Relaxed surfaces of TiNb4C4 (C2/m)

Miller indices refer to the conventional cell with roughly a = 5.5 Å, b = 15.6 Å, c = 5.5 Å, beta = 109.6°. A slab's termination, or an adsorbate's site, needn't be the most stable one. Unless it was free, the lattice is the bulk crystal's, which may come from another functional.

A (151) slab (32 C, 32 Nb and 8 Ti atoms), relaxed in r2SCAN:
72
Lattice="8.9236 0 0 2.215 11.0513 0 0 0 21.5359" pbc="T T F"
C 8.908 8.82 7.328
C 2.237 2.169 7.409
C 6.656 2.194 7.397
C 8.911 4.398 7.412
C 2.239 6.597 7.358
C 6.667 6.614 7.39
C 2.218 11.023 7.377
C 4.444 4.4 7.468
Nb 4.398 6.49 7.547
Nb 6.837 8.7 7.519
Nb 6.827 0.01 7.587
Nb 2.08 0.079 7.579
Nb 8.896 2.244 7.6
Nb 4.469 2.325 7.572
Ti 2.143 4.405 7.608
Ti 6.749 4.402 7.588
Nb 8.965 6.563 7.565
Nb 2.075 8.767 7.606
C 2.229 0.024 9.648
C 4.457 2.204 9.626
C 6.686 4.386 9.649
C 4.44 6.623 9.638
Nb 6.619 6.599 9.637
C 6.692 8.82 9.597
Nb 0.011 0.003 9.716
C 6.692 0.006 9.667
Ti 2.246 2.224 9.733
Ti 6.665 2.212 9.723
C 8.908 2.214 9.68
C 2.213 4.398 9.681
Nb 4.474 4.411 9.685
Nb 8.885 4.422 9.724
Nb 2.266 6.566 9.697
Nb 4.517 8.835 9.697
Nb 8.872 8.862 9.687
Nb 6.66 11.037 9.712
Nb 4.445 2.196 11.819
Nb 8.934 2.213 11.823
Nb 2.154 4.415 11.839
Nb 6.722 4.388 11.849
Nb 4.405 6.683 11.839
Nb 6.709 8.828 11.812
Ti 4.425 11.026 11.803
Ti 8.929 11.038 11.813
C 2.226 2.175 11.888
C 6.687 2.192 11.869
C 8.902 4.43 11.939
C 2.231 6.626 11.897
Nb 8.975 6.651 11.899
Nb 2.196 8.839 11.851
C 4.458 8.852 11.854
C 8.908 8.864 11.887
C 2.213 11.046 11.91
C 6.686 11.036 11.856
Nb 6.552 2.188 13.949
Nb 4.596 4.483 13.93
Ti 4.528 8.845 13.928
Ti 8.845 8.848 13.948
Nb 6.698 11.005 13.936
Nb 2.376 2.12 13.957
Nb 8.757 4.55 14.017
Nb 6.629 6.687 13.97
Nb 2.273 6.76 13.989
Nb 2.202 10.924 13.964
C 2.219 0.03 14.127
C 6.723 0.005 14.139
C 8.927 6.635 14.146
C 2.227 8.849 14.068
C 6.683 8.852 14.124
C 4.452 2.227 14.159
C 6.686 4.43 14.208
C 4.432 6.653 14.178

A (151) slab with O added as an adsorbate (32 C, 32 Nb, 1 O and 8 Ti atoms), relaxed in r2SCAN with the first 36 atoms held:
73
Lattice="8.9236 0 0 2.215 11.0513 0 0 0 21.5359" pbc="T T F"
C 6.656 2.194 6.147
C 2.239 6.597 6.108
C 6.667 6.614 6.14
C 8.908 8.82 6.078
C 2.218 11.023 6.127
C 2.237 2.169 6.159
C 4.444 4.4 6.218
C 8.911 4.398 6.162
Nb 6.827 0.01 6.337
Nb 2.08 0.079 6.329
Nb 8.896 2.244 6.35
Nb 4.469 2.325 6.322
Ti 6.749 4.402 6.338
Nb 4.398 6.49 6.297
Nb 8.965 6.563 6.315
Nb 6.837 8.7 6.269
Ti 2.143 4.405 6.358
Nb 2.075 8.767 6.356
C 6.692 8.82 8.347
C 2.229 0.024 8.398
C 6.692 0.006 8.417
C 4.457 2.204 8.376
C 8.908 2.214 8.43
C 2.213 4.398 8.431
Nb 4.474 4.411 8.435
C 6.686 4.386 8.399
Nb 2.266 6.566 8.447
C 4.44 6.623 8.388
Nb 6.619 6.599 8.387
Nb 4.517 8.835 8.447
Nb 8.872 8.862 8.437
Nb 0.011 0.003 8.466
Ti 2.246 2.224 8.483
Ti 6.665 2.212 8.473
Nb 8.885 4.422 8.474
Nb 6.66 11.037 8.462
C 2.225 2.181 10.642
Nb 4.451 2.214 10.568
C 6.687 2.195 10.627
Nb 8.92 2.205 10.56
Nb 2.155 4.431 10.596
Nb 6.724 4.396 10.607
C 2.225 6.636 10.644
Nb 4.413 6.672 10.591
Nb 8.956 6.662 10.621
Nb 2.196 8.836 10.599
Nb 6.701 8.826 10.561
C 4.453 8.851 10.609
C 8.905 8.872 10.638
Ti 4.427 11.024 10.555
C 6.683 11.042 10.608
Ti 8.925 11.037 10.567
C 8.902 4.432 10.693
C 2.217 11.041 10.66
Nb 2.394 2.178 12.696
Nb 6.558 2.193 12.707
Nb 4.562 4.485 12.703
Nb 2.264 6.715 12.725
Nb 6.619 6.679 12.702
Ti 4.511 8.85 12.681
Ti 8.853 8.854 12.691
Nb 2.214 10.919 12.714
Nb 6.685 11.005 12.687
Nb 8.817 4.589 12.759
C 2.222 8.837 12.818
C 2.21 0.037 12.876
C 6.731 0.011 12.881
C 4.478 2.21 12.899
C 4.438 6.67 12.927
C 8.908 6.672 12.858
C 6.676 8.861 12.871
O 2.116 4.336 12.963
C 6.702 4.43 12.955

A (151) slab with O added as an adsorbate (32 C, 32 Nb, 1 O and 8 Ti atoms), relaxed in r2SCAN with the first 36 atoms held:
73
Lattice="8.9236 0 0 2.215 11.0513 0 0 0 21.5359" pbc="T T F"
C 6.656 2.194 6.147
C 2.239 6.597 6.108
C 6.667 6.614 6.14
C 8.908 8.82 6.078
C 2.218 11.023 6.127
C 2.237 2.169 6.159
C 4.444 4.4 6.218
C 8.911 4.398 6.162
Nb 6.827 0.01 6.337
Nb 2.08 0.079 6.329
Nb 8.896 2.244 6.35
Nb 4.469 2.325 6.322
Ti 6.749 4.402 6.338
Nb 4.398 6.49 6.297
Nb 8.965 6.563 6.315
Nb 6.837 8.7 6.269
Ti 2.143 4.405 6.358
Nb 2.075 8.767 6.356
C 6.692 8.82 8.347
C 2.229 0.024 8.398
C 6.692 0.006 8.417
C 4.457 2.204 8.376
C 8.908 2.214 8.43
C 2.213 4.398 8.431
Nb 4.474 4.411 8.435
C 6.686 4.386 8.399
Nb 2.266 6.566 8.447
C 4.44 6.623 8.388
Nb 6.619 6.599 8.387
Nb 4.517 8.835 8.447
Nb 8.872 8.862 8.437
Nb 0.011 0.003 8.466
Ti 2.246 2.224 8.483
Ti 6.665 2.212 8.473
Nb 8.885 4.422 8.474
Nb 6.66 11.037 8.462
Nb 4.42 2.201 10.572
C 6.681 2.188 10.619
Nb 8.937 2.2 10.562
Nb 2.154 4.429 10.573
Nb 6.754 4.388 10.611
C 2.231 6.632 10.645
Nb 4.413 6.687 10.587
Nb 2.193 8.835 10.585
Nb 6.708 8.836 10.567
C 4.459 8.858 10.607
C 8.9 8.86 10.643
Ti 4.423 11.042 10.565
C 6.671 11.041 10.614
Ti 8.922 11.035 10.567
C 2.216 2.182 10.65
C 8.92 4.421 10.711
Nb 8.973 6.638 10.67
C 2.213 11.038 10.655
Nb 4.637 4.516 12.629
Nb 6.515 2.172 12.686
Nb 6.664 6.673 12.729
Nb 2.267 6.777 12.731
Ti 4.535 8.846 12.678
Ti 8.834 8.848 12.7
Nb 2.204 10.907 12.705
Nb 6.66 11.018 12.697
Nb 2.29 2.193 12.797
C 2.23 8.849 12.808
C 2.203 0.036 12.88
C 6.719 0.006 12.885
C 4.42 2.226 12.89
C 6.733 4.421 12.949
Nb 8.855 4.461 12.858
C 8.95 6.619 12.899
C 4.443 6.655 12.922
C 6.685 8.85 12.874
O 1.131 3.329 13.923

A (10-1) slab (32 C, 32 Nb and 8 Ti atoms), relaxed in r2SCAN:
72
Lattice="6.2349 0 0 0 15.6703 0 0 0 21.6723" pbc="T T F"
C 6.232 0 7.379
C 3.121 3.156 7.385
C 0.016 6.256 7.444
C 0.016 9.415 7.444
C 3.121 12.514 7.385
C 3.105 0 7.477
C 3.125 6.293 7.46
C 3.125 9.378 7.46
Nb 1.603 1.531 7.622
Nb 4.606 1.51 7.605
Nb 1.635 4.829 7.601
Nb 4.617 4.815 7.635
Ti 1.554 7.835 7.649
Ti 4.693 7.835 7.634
Nb 1.635 10.841 7.601
Nb 4.617 10.855 7.635
Nb 1.603 14.14 7.622
Nb 4.606 14.161 7.605
Ti 6.222 0 9.714
C 1.549 1.532 9.682
C 4.656 1.566 9.686
Nb 3.108 3.142 9.656
C 4.678 4.704 9.733
C 1.558 7.835 9.738
C 4.678 10.967 9.733
Nb 3.108 12.528 9.656
C 1.549 14.138 9.682
C 4.656 14.104 9.686
Ti 3.104 0 9.788
Nb 6.217 3.12 9.806
Nb 3.133 6.292 9.809
Nb 6.221 6.297 9.767
C 4.681 7.835 9.769
Nb 3.133 9.379 9.809
Nb 6.221 9.373 9.767
Nb 6.217 12.551 9.806
C 3.104 0 11.934
C 6.217 0 11.903
Nb 1.529 1.544 11.863
Nb 4.676 1.538 11.905
C 6.219 3.132 11.94
Nb 4.681 4.715 11.866
Ti 1.559 7.835 11.884
Nb 4.681 10.955 11.866
C 6.219 12.539 11.94
Nb 1.529 14.127 11.863
Nb 4.676 14.133 11.905
Nb 1.555 4.693 12.017
C 0.006 6.269 11.986
C 3.113 6.303 11.99
Ti 4.676 7.835 11.959
C 0.006 9.401 11.986
C 3.113 9.368 11.99
Nb 1.555 10.977 12.017
Ti 3.109 0 14.023
Ti 6.204 0 14.038
Nb 0.046 3.02 14.037
Nb 0.046 12.651 14.037
Nb 3.028 3.006 14.071
Nb 0.056 6.326 14.067
Nb 3.06 6.304 14.051
Nb 0.056 9.345 14.067
Nb 3.06 9.366 14.051
Nb 3.028 12.664 14.071
C 1.538 1.543 14.212
C 4.646 1.58 14.228
C 1.557 7.835 14.196
C 1.538 14.128 14.212
C 4.646 14.091 14.228
C 1.541 4.679 14.288
C 4.666 7.835 14.294
C 1.541 10.991 14.288

A (10-1) slab with O added as an adsorbate (32 C, 32 Nb, 1 O and 8 Ti atoms), relaxed in r2SCAN with the first 36 atoms held:
73
Lattice="6.2349 0 0 0 15.6703 0 0 0 21.6723" pbc="T T F"
C 6.232 0 6.129
C 3.121 3.156 6.135
C 3.121 12.514 6.135
C 3.105 0 6.227
C 0.016 6.256 6.194
C 3.125 6.293 6.21
C 0.016 9.415 6.194
C 3.125 9.378 6.21
Nb 1.603 1.531 6.372
Nb 4.606 1.51 6.355
Nb 1.635 4.829 6.351
Nb 4.617 4.815 6.385
Ti 1.554 7.835 6.399
Ti 4.693 7.835 6.384
Nb 1.635 10.841 6.351
Nb 4.617 10.855 6.385
Nb 1.603 14.14 6.372
Nb 4.606 14.161 6.355
C 1.549 1.532 8.432
C 4.656 1.566 8.436
Nb 3.108 3.142 8.406
Nb 3.108 12.528 8.406
C 1.549 14.138 8.432
C 4.656 14.104 8.436
Ti 3.104 0 8.538
Ti 6.222 0 8.464
C 4.678 4.704 8.483
Nb 6.221 6.297 8.517
C 1.558 7.835 8.488
C 4.681 7.835 8.519
Nb 6.221 9.373 8.517
C 4.678 10.967 8.483
Nb 6.217 3.12 8.556
Nb 3.133 6.292 8.559
Nb 3.133 9.379 8.559
Nb 6.217 12.551 8.556
Nb 1.537 1.54 10.616
Nb 4.665 1.546 10.649
Nb 4.674 4.703 10.632
Ti 1.56 7.849 10.638
Nb 4.681 10.96 10.618
Nb 1.536 14.122 10.615
C 6.218 0 10.659
C 6.229 3.131 10.685
Nb 1.574 4.69 10.724
C 0.007 6.27 10.749
C 3.123 6.31 10.744
Ti 4.674 7.854 10.7
C 0.005 9.404 10.74
C 3.115 9.37 10.743
C 6.222 12.537 10.691
Nb 4.684 14.13 10.657
C 3.109 15.668 10.69
Nb 1.552 10.976 10.767
Nb 3.094 3.045 12.745
Ti 3.114 0.018 12.775
Ti 6.215 0.025 12.787
Nb 0.056 3.027 12.762
Nb 0.031 6.318 12.793
Nb 3.086 6.305 12.78
Nb 0.069 9.334 12.823
Nb 3.046 9.355 12.807
Nb 0.056 12.654 12.79
Nb 3.033 12.667 12.835
C 1.556 1.55 12.948
C 1.559 7.835 12.949
C 4.675 1.536 12.965
C 1.553 4.682 12.971
O 4.669 4.711 12.964
C 4.668 7.881 13.035
C 1.545 10.999 13.05
C 1.547 14.124 12.962
C 4.652 14.079 12.978
